Relaxed structures from a DFT study of the reaction Ga(C2H5)3(g) → Ga(C2H5)2* + C2H5* (dissociative adsorption) at the two atoms of one dimer (bare Si and bare Si) on otherwise Cl-covered Si(001)-2×1

They can include metastable forms and reference structures, such as a clean host or a free molecule. Learned potentials proposed many of the starting structures, and made any amorphous part.

A slab (C6Cl14GaH47Si112), relaxed in r2SCAN+rVV10 with the first 64 atoms held:
180
Lattice="15.3748 0 0 0 15.3748 0 0 0 30" pbc="T T F"
H 1.922 0.789 6
H 5.766 0.789 6
H 9.609 0.789 6
H 13.453 0.789 6
H 1.922 3.055 6
H 5.766 3.055 6
H 9.609 3.055 6
H 13.453 3.055 6
H 1.922 4.633 6
H 5.766 4.633 6
H 9.609 4.633 6
H 13.453 4.633 6
H 1.922 6.899 6
H 5.766 6.899 6
H 9.609 6.899 6
H 13.453 6.899 6
H 1.922 8.476 6
H 5.766 8.476 6
H 9.609 8.476 6
H 13.453 8.476 6
H 1.922 10.742 6
H 5.766 10.742 6
H 9.609 10.742 6
H 13.453 10.742 6
H 1.922 12.32 6
H 5.766 12.32 6
H 9.609 12.32 6
H 13.453 12.32 6
H 1.922 14.586 6
H 5.766 14.586 6
H 9.609 14.586 6
H 13.453 14.586 6
Si 1.922 1.922 6.968
Si 5.766 1.922 6.968
Si 9.609 1.922 6.968
Si 13.453 1.922 6.968
Si 1.922 5.766 6.968
Si 5.766 5.766 6.968
Si 9.609 5.766 6.968
Si 13.453 5.766 6.968
Si 1.922 9.609 6.968
Si 5.766 9.609 6.968
Si 9.609 9.609 6.968
Si 13.453 9.609 6.968
Si 1.922 13.453 6.968
Si 5.766 13.453 6.968
Si 9.609 13.453 6.968
Si 13.453 13.453 6.968
Si 0 1.922 8.327
Si 3.844 1.922 8.327
Si 7.687 1.922 8.327
Si 11.531 1.922 8.327
Si 0 5.766 8.327
Si 3.844 5.766 8.327
Si 7.687 5.766 8.327
Si 11.531 5.766 8.327
Si 0 9.609 8.327
Si 3.844 9.609 8.327
Si 7.687 9.609 8.327
Si 11.531 9.609 8.327
Si 0 13.453 8.327
Si 3.844 13.453 8.327
Si 7.687 13.453 8.327
Si 11.531 13.453 8.327
Si 3.871 0 9.682
Si 7.648 0 9.674
Si 11.562 0.001 9.679
Si 15.346 -0.001 9.679
Si 3.875 3.842 9.679
Si 7.668 3.845 9.684
Si 11.568 3.843 9.684
Si 15.335 3.848 9.691
Si 3.875 7.688 9.683
Si 7.668 7.688 9.687
Si 11.564 7.689 9.689
Si 15.337 7.687 9.69
Si 3.871 11.53 9.683
Si 7.663 11.53 9.682
Si 11.562 11.529 9.688
Si 15.333 11.527 9.691
Si 9.6 0.005 10.941
Si 1.921 3.838 10.956
Si 9.623 3.856 10.967
Si 1.921 7.685 10.96
Si 9.619 7.692 10.978
Si 1.916 11.528 10.962
Si 9.612 11.521 10.97
Si 1.92 15.371 10.964
Si 5.761 0.002 11.113
Si 13.457 -0.001 11.109
Si 5.771 3.837 11.104
Si 13.443 3.865 11.141
Si 5.77 7.687 11.11
Si 13.448 7.689 11.138
Si 5.769 11.533 11.108
Si 13.443 11.511 11.141
Si 1.92 1.92 12.285
Si 9.598 1.92 12.264
Si 1.927 5.758 12.276
Si 9.652 5.771 12.303
Si 1.915 9.606 12.285
Si 9.624 9.609 12.314
Si 1.917 13.448 12.287
Si 9.602 13.464 12.258
Si 5.767 1.922 12.51
Si 13.457 1.921 12.503
Si 5.785 5.755 12.492
Si 5.78 9.614 12.5
Si 5.759 13.455 12.503
Si 13.454 13.453 12.507
Si 13.421 5.788 12.568
Si 13.419 9.591 12.567
Si 11.432 1.916 13.723
Si 3.774 5.75 13.738
Si 7.801 5.764 13.73
Si 3.765 9.62 13.739
Si 7.776 13.466 13.741
Si 11.429 13.468 13.731
Si 0.091 1.921 13.767
Si 3.753 1.919 13.761
Si 7.78 1.926 13.764
Si 0.101 5.764 13.762
Si 0.091 9.595 13.783
Si 7.78 9.59 13.769
Si 0.088 13.449 13.77
Si 3.75 13.452 13.764
Si 11.413 5.852 13.878
Si 11.402 9.544 13.86
Si 10.835 3.831 14.937
Si 3.196 7.684 14.934
Si 8.39 11.542 14.937
Si 10.807 11.551 14.934
Si 3.131 -0.001 14.976
Si 8.402 0.003 14.967
Si 10.818 0.006 14.959
Si 0.721 3.843 14.975
Si 3.14 3.844 14.97
Si 8.416 3.855 14.959
Si 0.787 7.67 14.961
Si 8.378 7.661 14.982
Si 0.715 11.524 14.98
Si 3.134 11.526 14.973
Si 0.712 15.372 14.979
Si 10.781 7.713 15.278
H 7.662 7.583 16.282
Cl 11.595 3.637 16.847
Cl 7.702 0.017 16.907
Cl 0.028 3.835 16.918
Cl 3.847 3.848 16.906
Cl 7.731 3.919 16.911
Cl 0.233 7.6 16.946
Cl 3.956 7.687 16.855
Cl 0.015 11.52 16.923
Cl 3.836 11.519 16.912
Cl 7.667 11.621 16.88
Cl 11.497 11.702 16.881
Cl 0.015 15.371 16.918
Cl 3.836 15.372 16.913
Cl 11.534 15.368 16.892
H 13.201 9.439 17.435
H 8.181 9.096 17.689
Ga 11.245 7.827 17.768
C 12.826 8.897 18.304
H 9.952 5.681 18.451
H 13.531 8.077 18.478
C 8.749 8.734 18.533
H 11.679 5.572 18.664
H 9.872 10.504 18.744
C 10.817 6.222 18.841
H 8.501 7.748 18.908
C 9.668 9.508 19.116
H 12.171 10.667 19.408
C 12.822 9.801 19.531
H 13.829 10.184 19.724
H 10.199 9.194 20.007
C 10.684 6.476 20.341
H 12.503 9.274 20.432
H 9.795 7.058 20.593
H 11.55 7.01 20.741
H 10.607 5.535 20.893

A slab (C6Cl14GaH47Si112), relaxed in r2SCAN+rVV10 with the first 64 atoms held:
180
Lattice="15.3748 0 0 0 15.3748 0 0 0 30" pbc="T T F"
H 1.922 0.789 6
H 5.766 0.789 6
H 9.609 0.789 6
H 13.453 0.789 6
H 1.922 3.055 6
H 5.766 3.055 6
H 9.609 3.055 6
H 13.453 3.055 6
H 1.922 4.633 6
H 5.766 4.633 6
H 9.609 4.633 6
H 13.453 4.633 6
H 1.922 6.899 6
H 5.766 6.899 6
H 9.609 6.899 6
H 13.453 6.899 6
H 1.922 8.476 6
H 5.766 8.476 6
H 9.609 8.476 6
H 13.453 8.476 6
H 1.922 10.742 6
H 5.766 10.742 6
H 9.609 10.742 6
H 13.453 10.742 6
H 1.922 12.32 6
H 5.766 12.32 6
H 9.609 12.32 6
H 13.453 12.32 6
H 1.922 14.586 6
H 5.766 14.586 6
H 9.609 14.586 6
H 13.453 14.586 6
Si 1.922 1.922 6.968
Si 5.766 1.922 6.968
Si 9.609 1.922 6.968
Si 13.453 1.922 6.968
Si 1.922 5.766 6.968
Si 5.766 5.766 6.968
Si 9.609 5.766 6.968
Si 13.453 5.766 6.968
Si 1.922 9.609 6.968
Si 5.766 9.609 6.968
Si 9.609 9.609 6.968
Si 13.453 9.609 6.968
Si 1.922 13.453 6.968
Si 5.766 13.453 6.968
Si 9.609 13.453 6.968
Si 13.453 13.453 6.968
Si 0 1.922 8.327
Si 3.844 1.922 8.327
Si 7.687 1.922 8.327
Si 11.531 1.922 8.327
Si 0 5.766 8.327
Si 3.844 5.766 8.327
Si 7.687 5.766 8.327
Si 11.531 5.766 8.327
Si 0 9.609 8.327
Si 3.844 9.609 8.327
Si 7.687 9.609 8.327
Si 11.531 9.609 8.327
Si 0 13.453 8.327
Si 3.844 13.453 8.327
Si 7.687 13.453 8.327
Si 11.531 13.453 8.327
Si 3.874 -0.001 9.687
Si 7.642 0 9.671
Si 11.56 0 9.679
Si 15.351 0 9.676
Si 3.88 3.845 9.688
Si 7.654 3.849 9.69
Si 11.555 3.841 9.678
Si 15.345 3.847 9.685
Si 3.884 7.688 9.69
Si 7.664 7.686 9.693
Si 11.56 7.687 9.685
Si 15.347 7.687 9.685
Si 3.88 11.53 9.688
Si 7.651 11.527 9.687
Si 11.554 11.533 9.677
Si 15.346 11.529 9.684
Si 9.591 0.001 10.934
Si 1.921 0 10.968
Si 1.927 3.846 10.965
Si 9.609 3.856 10.967
Si 1.927 7.688 10.964
Si 9.616 7.685 10.981
Si 1.927 11.53 10.965
Si 9.605 11.519 10.96
Si 5.766 -0.001 11.124
Si 13.463 0 11.1
Si 13.444 3.844 11.106
Si 5.765 3.859 11.138
Si 5.775 7.688 11.137
Si 13.453 7.686 11.115
Si 5.765 11.516 11.138
Si 13.444 11.533 11.103
Si 9.588 13.46 12.249
Si 1.919 1.924 12.289
Si 9.589 1.914 12.255
Si 1.933 5.768 12.29
Si 9.634 5.765 12.312
Si 1.933 9.609 12.29
Si 9.623 9.61 12.301
Si 1.919 13.451 12.291
Si 5.767 1.925 12.52
Si 13.461 1.917 12.491
Si 13.425 5.758 12.505
Si 13.427 9.618 12.499
Si 5.771 13.448 12.521
Si 13.463 13.457 12.491
Si 5.78 5.78 12.557
Si 5.784 9.596 12.559
Si 11.433 1.901 13.697
Si 0.069 5.741 13.723
Si 0.069 9.638 13.723
Si 11.43 13.475 13.691
Si 0.087 1.923 13.769
Si 3.75 1.922 13.768
Si 7.784 1.925 13.77
Si 3.743 5.787 13.807
Si 7.817 5.792 13.799
Si 11.449 5.807 13.819
Si 3.746 9.588 13.805
Si 7.82 9.582 13.807
Si 11.441 9.573 13.791
Si 7.791 13.446 13.77
Si 0.087 13.451 13.773
Si 3.753 13.454 13.767
Si 10.86 3.81 14.917
Si 0.589 7.691 14.9
Si 10.882 11.559 14.913
Si 10.826 15.373 14.944
Si 0.709 0.001 14.98
Si 3.129 0 14.98
Si 8.411 -0.001 14.97
Si 0.711 3.849 14.977
Si 3.13 3.844 14.98
Si 8.44 3.847 14.971
Si 2.99 7.688 15.016
Si 8.509 7.685 15.043
Si 0.719 11.526 14.981
Si 3.136 11.531 14.977
Si 8.449 11.53 14.98
Si 10.919 7.701 15.149
H 5.981 6.735 16.455
H 5.946 8.504 16.515
Cl 11.846 11.751 16.731
Cl 11.677 3.564 16.796
C 7.909 7.66 16.833
Cl 15.095 7.699 16.782
Cl 0.01 0.002 16.919
Cl 3.833 0 16.917
Cl 7.724 0 16.914
Cl 3.85 3.845 16.915
Cl 0.035 3.87 16.925
Cl 7.79 3.858 16.941
Cl 0.079 11.501 16.94
Cl 3.857 11.525 16.912
Cl 7.73 11.537 16.928
Cl 11.545 15.352 16.873
C 6.397 7.612 16.958
Cl 3.278 7.684 17.062
H 8.361 6.787 17.324
H 8.299 8.556 17.324
Ga 10.977 7.802 17.611
H 9.981 10.164 17.942
H 13.23 5.674 18.037
H 6.073 7.571 17.999
H 10.71 5.363 18.355
C 10.494 9.451 18.585
C 11.24 6.225 18.757
H 11.44 9.928 18.859
C 12.721 5.905 18.974
H 13.254 6.74 19.436
H 12.847 5.04 19.631
H 8.725 8.655 19.607
H 10.761 6.48 19.707
C 9.668 9.157 19.838
H 9.416 10.084 20.36
H 10.207 8.523 20.544

A slab (C6Cl14GaH47Si112), relaxed in r2SCAN+rVV10 with the first 64 atoms held:
180
Lattice="15.3748 0 0 0 15.3748 0 0 0 30" pbc="T T F"
H 1.922 0.789 6
H 5.766 0.789 6
H 9.609 0.789 6
H 13.453 0.789 6
H 1.922 3.055 6
H 5.766 3.055 6
H 9.609 3.055 6
H 13.453 3.055 6
H 1.922 4.633 6
H 5.766 4.633 6
H 9.609 4.633 6
H 13.453 4.633 6
H 1.922 6.899 6
H 5.766 6.899 6
H 9.609 6.899 6
H 13.453 6.899 6
H 1.922 8.476 6
H 5.766 8.476 6
H 9.609 8.476 6
H 13.453 8.476 6
H 1.922 10.742 6
H 5.766 10.742 6
H 9.609 10.742 6
H 13.453 10.742 6
H 1.922 12.32 6
H 5.766 12.32 6
H 9.609 12.32 6
H 13.453 12.32 6
H 1.922 14.586 6
H 5.766 14.586 6
H 9.609 14.586 6
H 13.453 14.586 6
Si 1.922 1.922 6.968
Si 5.766 1.922 6.968
Si 9.609 1.922 6.968
Si 13.453 1.922 6.968
Si 1.922 5.766 6.968
Si 5.766 5.766 6.968
Si 9.609 5.766 6.968
Si 13.453 5.766 6.968
Si 1.922 9.609 6.968
Si 5.766 9.609 6.968
Si 9.609 9.609 6.968
Si 13.453 9.609 6.968
Si 1.922 13.453 6.968
Si 5.766 13.453 6.968
Si 9.609 13.453 6.968
Si 13.453 13.453 6.968
Si 0 1.922 8.327
Si 3.844 1.922 8.327
Si 7.687 1.922 8.327
Si 11.531 1.922 8.327
Si 0 5.766 8.327
Si 3.844 5.766 8.327
Si 7.687 5.766 8.327
Si 11.531 5.766 8.327
Si 0 9.609 8.327
Si 3.844 9.609 8.327
Si 7.687 9.609 8.327
Si 11.531 9.609 8.327
Si 0 13.453 8.327
Si 3.844 13.453 8.327
Si 7.687 13.453 8.327
Si 11.531 13.453 8.327
Si 3.871 0 9.681
Si 7.659 0 9.682
Si 11.568 0 9.679
Si 15.345 -0.001 9.686
Si 3.873 3.845 9.684
Si 7.664 3.84 9.677
Si 11.564 3.846 9.69
Si 15.338 3.845 9.687
Si 3.873 7.687 9.684
Si 7.66 7.688 9.682
Si 11.558 7.687 9.69
Si 15.337 7.688 9.687
Si 3.873 11.53 9.684
Si 7.665 11.534 9.677
Si 11.565 11.528 9.689
Si 15.335 11.531 9.686
Si 1.922 0.002 10.967
Si 9.618 -0.001 10.954
Si 1.916 3.846 10.962
Si 9.609 3.849 10.966
Si 1.917 7.689 10.962
Si 9.605 7.685 10.972
Si 1.913 11.535 10.959
Si 9.611 11.521 10.965
Si 5.762 0.001 11.11
Si 5.775 3.838 11.104
Si 13.453 3.858 11.137
Si 5.768 7.685 11.111
Si 13.449 7.689 11.131
Si 5.776 11.536 11.103
Si 13.451 11.517 11.138
Si 13.454 15.373 11.122
Si 1.924 1.926 12.288
Si 9.618 1.918 12.274
Si 1.91 5.767 12.286
Si 9.592 5.764 12.298
Si 1.905 9.615 12.28
Si 9.599 9.605 12.297
Si 1.921 13.453 12.288
Si 9.619 13.453 12.272
Si 5.766 1.92 12.504
Si 13.457 1.923 12.517
Si 5.793 5.753 12.496
Si 13.442 5.784 12.55
Si 5.792 9.618 12.493
Si 13.449 13.449 12.523
Si 5.762 13.455 12.501
Si 13.435 9.594 12.554
Si 7.783 1.911 13.744
Si 3.777 5.744 13.715
Si 3.771 9.645 13.704
Si 7.781 13.46 13.733
Si 0.096 1.924 13.772
Si 3.758 1.925 13.766
Si 11.442 1.918 13.765
Si 0.1 5.784 13.804
Si 7.775 5.798 13.794
Si 11.407 5.805 13.786
Si 0.097 9.593 13.801
Si 7.778 9.564 13.784
Si 11.401 9.569 13.803
Si 11.433 13.445 13.776
Si 0.092 13.453 13.77
Si 3.755 13.454 13.767
Si 8.402 3.836 14.938
Si 3.241 7.7 14.874
Si 8.363 11.53 14.932
Si 0.717 0.001 14.982
Si 3.136 0.003 14.978
Si 0.722 3.847 14.985
Si 3.143 3.854 14.973
Si 10.817 3.852 14.951
Si 0.846 7.689 15.004
Si 0.713 11.53 14.981
Si 3.132 11.528 14.974
Si 10.787 11.517 14.974
Si 8.397 15.37 14.967
Si 10.814 15.373 14.978
Si 8.289 7.682 15.13
Si 10.701 7.679 15.054
H 13.289 8.458 16.444
H 13.241 6.689 16.454
C 11.323 7.64 16.829
Cl 4.087 7.747 16.761
Cl 7.544 11.61 16.832
Cl 0.019 0.001 16.921
Cl 3.84 0.004 16.915
Cl 11.511 0 16.919
Cl 0.017 3.849 16.924
Cl 7.751 3.752 16.898
Cl 3.859 3.882 16.907
Cl 11.502 3.86 16.908
C 12.836 7.588 16.928
Cl 3.819 11.508 16.918
Cl 11.465 11.502 16.933
Cl 15.371 11.523 16.916
Cl 7.684 15.366 16.9
Cl 0.573 7.687 17.051
H 10.866 6.771 17.318
H 10.934 8.529 17.332
Ga 7.729 7.763 17.53
H 6.095 5.789 17.868
H 13.176 7.59 17.966
H 9.228 9.797 18.136
C 6.57 6.519 18.521
C 8.702 9.027 18.697
H 5.769 7.122 18.961
H 8.23 5.279 19.241
H 9.47 8.418 19.192
H 6.977 10.237 19.286
C 7.384 5.847 19.632
C 7.773 9.645 19.744
H 6.767 5.149 20.204
H 7.783 6.578 20.339
H 7.291 8.882 20.359
H 8.32 10.308 20.42
